Relaxed point defects in GeS2 (Ibam)

Each is one defect in a periodic cell, named by the atoms that it adds and removes. Nearby atoms may have rearranged, and its site needn't be the most stable one. Unless it was free, the lattice is the bulk crystal's, which may come from another functional.

Ga in place of one Ge atom (GaGe15S32, charge +1), relaxed in r2SCAN+rVV10:
48
Lattice="0 0 -11.7186 -11.9976 0 0 -5.9988 8.7891 -5.8593" pbc="T T T"
S -10.684 7.794 -14.579
S -13.707 5.496 -14.509
S -16.748 7.589 -14.515
S -7.532 5.426 -14.425
Ge -9.21 4.446 -13.263
Ge -6.111 8.737 -13.198
Ge -2.993 4.345 -13.087
S -10.809 0.765 -11.886
S -8.291 3.043 -11.784
S -10.412 5.64 -11.814
S -7.419 7.582 -11.783
S -4.83 1.223 -11.749
S -13.315 7.697 -11.742
S -13.768 3.205 -11.603
S -4.29 5.453 -11.647
Ge -5.957 0.008 -10.253
Ge -9.232 4.457 -10.335
Ge -6.172 8.652 -10.301
Ge -3.039 4.351 -10.163
Ga -11.917 0.005 -10.124
S -7.547 5.428 -9.187
S -7.325 1.1 -8.862
S -16.838 7.477 -8.929
S -10.755 7.732 -8.859
S -1.311 1.115 -8.808
S -4.261 3.253 -8.65
S -13.776 5.526 -8.743
S -10.384 3.715 -8.539
Ge -8.662 4.617 -7.486
Ge -6.091 8.505 -7.432
Ge -6.069 0.072 -7.324
Ge -12.001 8.767 -7.327
Ge -14.954 4.382 -7.235
S -7.655 3.366 -5.951
S -9.09 6.456 -5.962
S -10.934 1.09 -5.805
S -4.911 1.268 -5.837
S -13.681 3.255 -5.783
S -7.078 7.036 -5.837
S -12.996 7.442 -5.832
S -4.139 5.545 -5.743
Ge -6.104 0.045 -4.4
Ge -8.652 4.591 -4.393
Ge -14.911 4.374 -4.293
S -10.366 3.688 -3.332
S -1.448 0.863 -2.868
S -7.383 1.05 -2.868
S -4.183 3.205 -2.875
